Relaxed structures: I-42d CdGeAs2(110) on Pm-3m BaSnO3(110)

1 cell of CdGeAs2(110) on 2 of BaSnO3(110), with [1-11] along [1-11]; the film is strained by +3.5% and −2.2% in the plane and −0.9% along its normal. The learned potential PET-MAD placed the film on the substrate, for up to three pairs of terminations. DFT then relaxed up to 6 Å on each side of the interface, with the rest of the substrate held and the rest of the film rigid, and the same atoms of each slab alone.

The interface (22 As, 14 Ba, 11 Cd, 11 Ge, 42 O and 14 Sn atoms), relaxed in r2SCAN+rVV10:
114
Lattice="4.1233 5.8312 0 -4.1233 5.8312 0 0 0 56" pbc="T T F"
O -2.061 4.471 6.586
O 2.063 4.471 6.586
Ba 0.001 5.684 7.595
Ba 0.001 11.515 7.595
O 0.001 2.621 7.738
O 0.001 8.452 7.738
Sn -2.06 2.974 7.835
Sn 2.063 2.974 7.835
O -2.061 7.136 9.034
O 2.062 7.136 9.034
O -2.065 4.23 9.406
O 2.058 4.23 9.406
O -0.001 0.017 10.665
Ba -0.003 2.889 10.716
Sn -2.062 5.826 10.669
O -0.001 5.848 10.665
Sn 2.061 5.826 10.669
Ba -0.002 8.72 10.716
O -2.062 4.373 12.138
O 2.062 4.373 12.138
O -2.062 7.289 12.138
O 2.062 7.289 12.138
Ba 0 0 13.596
Sn -2.062 2.916 13.596
O 0 2.916 13.596
Sn 2.062 2.916 13.596
Ba 0 5.831 13.596
O 0 8.747 13.596
O -2.062 4.373 15.054
O 2.062 4.373 15.054
O -2.062 7.289 15.054
O 2.062 7.289 15.054
O 0 0 16.512
Ba 0 2.916 16.512
Sn -2.062 5.831 16.512
O 0 5.831 16.512
Sn 2.062 5.831 16.512
Ba 0 8.747 16.512
O -2.062 4.373 17.97
O 2.062 4.373 17.97
O -2.062 7.289 17.97
O 2.062 7.289 17.97
Ba 0 0 19.427
Sn -2.062 2.916 19.427
O 0 2.916 19.427
Sn 2.062 2.916 19.427
Ba 0 5.831 19.427
O 0 8.747 19.427
O -2.062 4.373 20.885
O 2.062 4.373 20.885
O -2.062 7.289 20.885
O 2.062 7.289 20.885
O 0.015 0.028 22.329
Ba 0 2.91 22.312
Sn 2.068 5.83 22.329
Ba 0.027 8.729 22.321
Sn -2.059 5.819 22.362
O -0.005 5.833 22.365
O 2.15 4.299 23.642
O -2.083 4.335 23.802
O 2.06 7.158 23.912
O -2.082 7.157 23.967
O 0.023 2.923 25.02
Sn 2.085 2.979 25.15
O 0.013 8.587 25.111
Sn -2.034 2.891 25.269
Ba -0.049 11.574 25.274
Ba -0.005 5.761 25.354
O 1.995 4.435 26.478
O -2.388 4.399 26.695
As -1.03 1.86 27.834
As -0.635 7.76 28.096
Ge 1.395 9.295 28.249
Cd 1.187 3.307 28.266
As -2.803 5.019 30.089
Cd 3.205 6.366 30.12
Ge -0.844 6.468 30.146
As 1.053 4.918 30.309
As -0.937 7.879 32.141
As -0.739 2.002 32.339
Ge 1.211 3.477 32.266
Cd 1.238 9.348 32.257
As 1.309 4.934 34.222
Cd -0.854 6.42 34.325
Ge 3.257 6.409 34.339
As -3.031 4.957 34.454
As -0.968 2.042 36.304
Cd 1.209 3.503 36.434
Ge 1.198 9.326 36.419
As -0.751 7.851 36.537
As -2.814 4.934 38.398
Ge -0.867 6.409 38.515
Cd 3.269 6.42 38.5
As 1.092 4.957 38.63
As -0.968 7.873 40.48
Ge 1.198 3.494 40.594
Cd 1.209 9.334 40.61
As -0.751 2.02 40.712
As 1.309 4.934 42.573
Cd -0.854 6.42 42.676
Ge 3.257 6.409 42.691
As -3.031 4.957 42.805
As -0.968 2.027 44.686
Cd 1.227 3.484 44.757
Ge 1.186 9.325 44.76
As -0.742 7.82 44.886
As -2.835 4.965 46.708
Ge -0.822 6.354 46.884
As 1.172 4.931 46.984
Cd 3.294 6.516 46.99
Ge 1.067 3.013 48.455
Cd 1.267 8.909 48.502
As -1.024 7.62 48.965
As -0.722 1.893 49.399

The strained slab of I-42d CdGeAs2(110) alone (22 As, 11 Cd and 11 Ge atoms), relaxed in r2SCAN+rVV10:
44
Lattice="4.1233 5.8312 0 -4.1233 5.8312 0 0 0 35.84" pbc="T T F"
As -0.938 1.868 7.011
As -0.606 7.586 7.482
Cd 1.213 3.021 7.916
Ge 1.42 8.83 7.996
As -2.838 4.925 9.439
Cd 3.259 6.502 9.424
Ge -0.827 6.326 9.557
As 1.166 4.915 9.716
As -0.92 7.795 11.533
As -0.698 1.991 11.746
Ge 1.269 3.45 11.673
Cd 1.23 9.295 11.673
As 1.355 4.903 13.628
Cd -0.808 6.388 13.731
Ge 3.302 6.377 13.746
As -2.986 4.926 13.86
As -0.923 2.01 15.71
Cd 1.254 3.472 15.84
Ge 1.244 9.294 15.825
As -0.706 7.819 15.943
As -2.768 4.903 17.804
Ge -0.821 6.377 17.922
Cd 3.315 6.388 17.907
As 1.138 4.926 18.036
As -0.922 7.841 19.886
Ge 1.244 3.463 20.001
Cd 1.254 9.303 20.016
As -0.706 1.988 20.119
As 1.355 4.903 21.98
Cd -0.808 6.388 22.083
Ge 3.302 6.377 22.097
As -2.986 4.926 22.212
As -0.922 1.996 24.093
Cd 1.272 3.453 24.163
Ge 1.231 9.293 24.167
As -0.696 7.788 24.292
As -2.79 4.934 26.114
Ge -0.777 6.322 26.291
As 1.217 4.9 26.39
Cd 3.339 6.485 26.396
Ge 1.113 2.982 27.861
Cd 1.313 8.877 27.909
As -0.978 7.589 28.372
As -0.676 1.861 28.805
